Relaxed structures from a DFT study of NH2 adsorbed on Si(110), with one H on each top Si atom

They can include metastable forms and reference structures, such as a clean host or a free molecule. Learned potentials proposed many of the starting structures, and made any amorphous part.

A slab (H26NSi60, net moment 1 μB), relaxed in r2SCAN+rVV10 with the first 24 atoms held:
87
Lattice="11.531 0 0 0 10.8715 0 0 0 27" pbc="T T F"
H 0 0.874 5
H 3.844 0.874 5
H 7.687 0.874 5
H 1.922 3.203 5
H 5.766 3.203 5
H 9.609 3.203 5
H 0 6.309 5
H 3.844 6.309 5
H 7.687 6.309 5
H 1.922 8.639 5
H 5.766 8.639 5
H 9.609 8.639 5
Si 0 0 6.214
Si 3.844 0 6.214
Si 7.687 0 6.214
Si 1.922 4.077 6.214
Si 5.766 4.077 6.214
Si 9.609 4.077 6.214
Si 0 5.436 6.214
Si 3.844 5.436 6.214
Si 7.687 5.436 6.214
Si 1.922 9.513 6.214
Si 5.766 9.513 6.214
Si 9.609 9.513 6.214
Si 0.003 1.36 8.128
Si 3.844 1.353 8.127
Si 7.685 1.36 8.129
Si 1.926 2.715 8.127
Si 5.761 2.715 8.127
Si 9.609 2.714 8.127
Si 0.002 6.795 8.131
Si 3.844 6.796 8.127
Si 7.686 6.795 8.131
Si 1.924 8.158 8.134
Si 5.764 8.158 8.134
Si 9.609 8.153 8.13
Si 0.007 0 10.048
Si 7.681 0 10.048
Si 9.609 4.066 10.05
Si -0.001 5.427 10.046
Si 3.844 5.427 10.041
Si 7.689 5.427 10.046
Si 1.938 9.529 10.047
Si 5.75 9.529 10.047
Si 9.609 9.523 10.043
Si 3.844 0.038 10.077
Si 1.925 4.067 10.051
Si 5.763 4.067 10.051
Si 0.016 1.356 11.97
Si 7.672 1.356 11.97
Si 1.942 2.707 11.972
Si 5.746 2.707 11.972
Si 9.61 2.697 11.967
Si 3.844 6.789 11.954
Si 7.69 6.805 11.952
Si 11.529 6.805 11.952
Si 1.93 8.154 11.952
Si 5.758 8.154 11.952
Si 9.61 8.168 11.961
Si 3.844 1.334 12.051
Si 1.906 4.118 13.856
Si 5.782 4.118 13.856
Si 9.61 4.077 13.861
Si 3.844 5.441 13.876
Si 7.708 5.443 13.864
Si 11.511 5.443 13.864
Si 9.61 9.535 13.878
Si 0.021 10.859 13.879
Si 7.667 10.859 13.879
Si 1.835 9.357 13.964
Si 5.854 9.356 13.964
N 3.846 1.145 14.449
H 3.026 1.644 14.788
H 4.669 1.642 14.785
Si 3.845 10.268 14.77
H 6.217 8.35 15.013
H 1.472 8.351 15.012
H 0.032 0.858 15.098
H 7.657 0.858 15.098
H 9.609 3.224 15.091
H 1.884 3.271 15.097
H 5.804 3.272 15.098
H 3.844 6.323 15.085
H 7.726 6.292 15.093
H 11.493 6.292 15.093
H 9.61 8.661 15.091
H 3.844 10.063 16.251

A slab (H26NSi60, net moment 1 μB), relaxed in r2SCAN+rVV10 with the first 24 atoms held:
87
Lattice="11.531 0 0 0 10.8715 0 0 0 27" pbc="T T F"
H 0 0.874 5
H 3.844 0.874 5
H 7.687 0.874 5
H 1.922 3.203 5
H 5.766 3.203 5
H 9.609 3.203 5
H 0 6.309 5
H 3.844 6.309 5
H 7.687 6.309 5
H 1.922 8.639 5
H 5.766 8.639 5
H 9.609 8.639 5
Si 0 0 6.214
Si 3.844 0 6.214
Si 7.687 0 6.214
Si 1.922 4.077 6.214
Si 5.766 4.077 6.214
Si 9.609 4.077 6.214
Si 0 5.436 6.214
Si 3.844 5.436 6.214
Si 7.687 5.436 6.214
Si 1.922 9.513 6.214
Si 5.766 9.513 6.214
Si 9.609 9.513 6.214
Si 0 1.356 8.131
Si 3.842 1.357 8.132
Si 7.689 1.357 8.132
Si 1.921 2.717 8.13
Si 5.766 2.711 8.117
Si 9.61 2.717 8.13
Si 0 6.793 8.13
Si 3.842 6.797 8.129
Si 7.689 6.797 8.129
Si 1.92 8.154 8.129
Si 5.766 8.155 8.13
Si 9.611 8.154 8.129
Si 1.923 4.076 10.049
Si 5.765 4.09 10.021
Si 9.609 4.076 10.049
Si 3.841 5.438 10.047
Si 7.69 5.436 10.047
Si 3.84 10.866 10.049
Si 7.691 10.866 10.05
Si 0 -0.001 10.053
Si 0 5.435 10.051
Si 1.918 9.505 10.054
Si 5.766 9.513 10.051
Si 9.613 9.505 10.054
Si 5.766 2.67 11.861
Si 0.001 1.37 11.967
Si 3.839 1.358 11.974
Si 7.692 1.359 11.974
Si 1.927 2.725 11.973
Si 9.606 2.725 11.973
Si 0 6.786 11.977
Si 3.853 6.777 11.978
Si 7.674 6.778 11.976
Si 1.928 8.14 11.972
Si 5.763 8.149 11.967
Si 9.603 8.14 11.973
Si 1.941 4.085 13.886
Si 9.601 4.079 13.891
Si 0.004 5.408 13.882
Si 1.918 9.522 13.874
Si 5.766 9.515 13.877
Si 9.612 9.523 13.875
Si 0 10.869 13.869
Si 3.845 10.858 13.883
Si 7.685 10.861 13.884
Si 3.806 5.513 13.964
Si 7.748 5.518 13.962
H 5.741 3.06 14.671
Si 5.788 4.54 14.836
H 3.469 6.535 15.01
H 8.064 6.535 15.019
H 0 0.862 15.089
H 3.846 0.857 15.099
H 7.683 0.86 15.1
H 1.925 3.201 15.094
H 9.61 3.198 15.099
H 0.003 6.284 15.094
H 5.766 8.637 15.09
H 1.905 8.669 15.101
H 9.626 8.67 15.101
N 5.929 4.787 16.544
H 6.043 5.723 16.901
H 5.351 4.241 17.165

A slab (H26NSi60, net moment 1 μB), relaxed in r2SCAN+rVV10 with the first 24 atoms held:
87
Lattice="11.531 0 0 0 10.8715 0 0 0 27" pbc="T T F"
H 0 0.874 5
H 3.844 0.874 5
H 7.687 0.874 5
H 1.922 3.203 5
H 5.766 3.203 5
H 9.609 3.203 5
H 0 6.309 5
H 3.844 6.309 5
H 7.687 6.309 5
H 1.922 8.639 5
H 5.766 8.639 5
H 9.609 8.639 5
Si 0 0 6.214
Si 3.844 0 6.214
Si 7.687 0 6.214
Si 1.922 4.077 6.214
Si 5.766 4.077 6.214
Si 9.609 4.077 6.214
Si 0 5.436 6.214
Si 3.844 5.436 6.214
Si 7.687 5.436 6.214
Si 1.922 9.513 6.214
Si 5.766 9.513 6.214
Si 9.609 9.513 6.214
Si -0.001 1.36 8.128
Si 3.844 1.365 8.12
Si 7.688 1.359 8.129
Si 1.92 2.719 8.131
Si 5.768 2.719 8.131
Si 9.609 2.719 8.129
Si 3.844 6.795 8.128
Si 7.69 6.796 8.128
Si 11.529 6.795 8.129
Si 1.921 8.153 8.13
Si 5.767 8.153 8.131
Si 9.61 8.158 8.13
Si 0.003 0.003 10.047
Si 7.686 0.002 10.049
Si 1.918 4.084 10.047
Si 5.769 4.085 10.046
Si 3.844 5.435 10.046
Si 1.92 9.512 10.048
Si 3.845 10.86 10.03
Si 9.608 4.072 10.051
Si 7.694 5.443 10.052
Si 11.523 5.44 10.051
Si 5.768 9.512 10.052
Si 9.611 9.518 10.05
Si 3.845 1.416 11.868
Si 0.01 1.351 11.973
Si 7.679 1.352 11.974
Si 1.916 2.725 11.977
Si 5.774 2.729 11.977
Si 9.61 2.7 11.965
Si 0.001 6.807 11.965
Si 3.841 6.798 11.959
Si 7.687 6.814 11.966
Si 1.929 8.164 11.97
Si 5.753 8.165 11.977
Si 9.611 8.171 11.976
Si 7.663 0 13.893
Si 1.921 4.105 13.88
Si 5.777 4.116 13.879
Si 9.612 4.074 13.863
Si 3.846 5.446 13.877
Si 7.708 5.437 13.868
Si 11.521 5.431 13.87
Si 9.611 9.553 13.881
Si 0.032 10.863 13.885
Si 1.85 9.37 13.985
Si 5.851 9.371 13.995
H 4.183 1.636 14.666
H 1.383 8.326 14.956
H 6.308 8.332 14.973
Si 3.855 10.159 14.991
H 0.023 0.877 15.091
H 7.675 0.884 15.097
H 1.915 3.235 15.097
H 5.787 3.25 15.097
H 9.608 3.214 15.086
H 3.843 6.332 15.084
H 7.732 6.282 15.099
H 11.496 6.277 15.1
H 9.61 8.674 15.091
N 3.993 0.959 15.389
H 3.365 1.35 16.077
H 3.798 9.467 16.313

A slab (H26NSi60, net moment 1 μB), relaxed in r2SCAN+rVV10 with the first 24 atoms held:
87
Lattice="11.531 0 0 0 10.8715 0 0 0 27" pbc="T T F"
H 0 0.874 5
H 3.844 0.874 5
H 7.687 0.874 5
H 1.922 3.203 5
H 5.766 3.203 5
H 9.609 3.203 5
H 0 6.309 5
H 3.844 6.309 5
H 7.687 6.309 5
H 1.922 8.639 5
H 5.766 8.639 5
H 9.609 8.639 5
Si 0 0 6.214
Si 3.844 0 6.214
Si 7.687 0 6.214
Si 1.922 4.077 6.214
Si 5.766 4.077 6.214
Si 9.609 4.077 6.214
Si 0 5.436 6.214
Si 3.844 5.436 6.214
Si 7.687 5.436 6.214
Si 1.922 9.513 6.214
Si 5.766 9.513 6.214
Si 9.609 9.513 6.214
Si 0.002 1.357 8.129
Si 3.844 1.363 8.118
Si 7.686 1.357 8.129
Si 1.922 2.714 8.123
Si 5.766 2.714 8.123
Si 9.609 2.708 8.122
Si 3.844 6.794 8.131
Si 7.689 6.795 8.127
Si 11.529 6.795 8.127
Si 1.921 8.151 8.129
Si 5.767 8.151 8.129
Si 9.609 8.152 8.125
Si 1.918 4.072 10.042
Si 5.77 4.072 10.041
Si 9.61 4.061 10.039
Si 3.844 5.423 10.047
Si 7.695 5.42 10.034
Si 11.524 5.42 10.034
Si 9.609 9.506 10.046
Si 0 10.857 10.04
Si 3.844 10.854 10.029
Si 7.687 10.857 10.04
Si 1.924 9.503 10.055
Si 5.764 9.503 10.054
Si 3.844 1.358 11.921
Si -0.001 1.34 11.96
Si 7.689 1.34 11.961
Si 1.918 2.707 11.952
Si 5.77 2.707 11.952
Si 9.61 2.701 11.96
Si 3.844 6.775 11.972
Si 7.7 6.767 11.955
Si 11.519 6.767 11.955
Si 1.918 8.124 11.958
Si 5.77 8.124 11.958
Si 9.61 8.14 11.958
Si 3.845 10.707 13.683
Si 9.609 4.049 13.883
Si 1.908 4.082 13.856
Si 5.779 4.081 13.856
Si 3.844 5.403 13.884
Si 7.706 5.412 13.871
Si 11.513 5.412 13.871
Si 1.888 9.471 13.878
Si 5.8 9.471 13.878
Si 9.61 9.498 13.875
Si 7.694 10.848 13.875
Si 11.526 10.848 13.875
H 0.02 0.845 15.097
H 7.669 0.845 15.097
H 1.878 3.209 15.087
H 5.81 3.208 15.086
H 9.609 3.172 15.096
H 0.002 6.281 15.089
H 3.845 6.268 15.106
H 7.686 6.281 15.089
H 1.912 8.627 15.115
H 5.776 8.625 15.114
H 9.61 8.628 15.093
N 3.846 1.051 15.238
H 3.023 1.664 15.222
H 4.669 1.664 15.22
H 3.847 0.54 16.121
